Relaxed surfaces of Sn23O44 (P2/m)

Miller indices refer to the conventional cell with roughly a = 55.7 Å, b = 3.2 Å, c = 4.8 Å, beta = 92.5°. A slab's termination, or an adsorbate's site, needn't be the most stable one. Unless it was free, the lattice is the bulk crystal's, which may come from another functional.

A (100) slab (44 O and 23 Sn atoms), relaxed in r2SCAN:
67
Lattice="3.2051 0 0 0 4.7621 0 0 0 66.715" pbc="T T F"
Sn 1.603 0.347 7.135
O 0 1.341 8.048
O 1.603 3.67 8.66
Sn 0 2.725 9.58
O 1.603 1.782 10.487
O 0 4.172 11.04
Sn 1.603 0.34 11.957
O 0 1.269 12.876
O 1.603 3.648 13.415
Sn 0 2.722 14.335
O 1.603 1.797 15.257
O 0 4.179 15.791
Sn 1.603 0.341 16.713
O 0 1.265 17.636
O 1.603 3.646 18.168
Sn 0 2.722 19.091
O 1.603 1.799 20.015
O 0 4.18 20.546
Sn 1.603 0.342 21.469
O 0 1.265 22.392
O 1.603 3.646 22.923
Sn 0 2.723 23.847
O 1.603 1.799 24.77
O 0 4.181 25.301
Sn 1.603 0.342 26.224
O 0 1.265 27.148
O 1.603 3.646 27.679
Sn 0 2.723 28.602
O 1.603 1.8 29.526
O 0 4.181 30.056
Sn 1.603 0.342 30.98
O 0 1.266 31.903
O 1.603 3.647 32.434
Sn 0 2.724 33.358
O 1.603 1.8 34.281
O 0 4.181 34.812
Sn 1.603 0.343 35.735
O 0 1.266 36.659
O 1.603 3.647 37.189
Sn 0 2.724 38.113
O 1.603 1.801 39.036
O 0 4.182 39.567
Sn 1.603 0.343 40.491
O 0 1.266 41.414
O 1.603 3.648 41.945
Sn 0 2.724 42.868
O 1.603 1.801 43.792
O 0 4.182 44.323
Sn 1.603 0.343 45.246
O 0 1.267 46.169
O 1.603 3.648 46.701
Sn 0 2.725 47.624
O 1.603 1.801 48.547
O 0 4.182 49.079
Sn 1.603 0.344 50.002
O 0 1.268 50.924
O 1.603 3.65 51.458
Sn 0 2.725 52.38
O 1.603 1.8 53.3
O 0 4.178 53.839
Sn 1.603 0.345 54.758
O 0 1.275 55.675
O 1.603 3.666 56.228
Sn 0 2.722 57.135
O 1.603 1.777 58.055
O 0 4.106 58.667
Sn 1.603 0.338 59.58
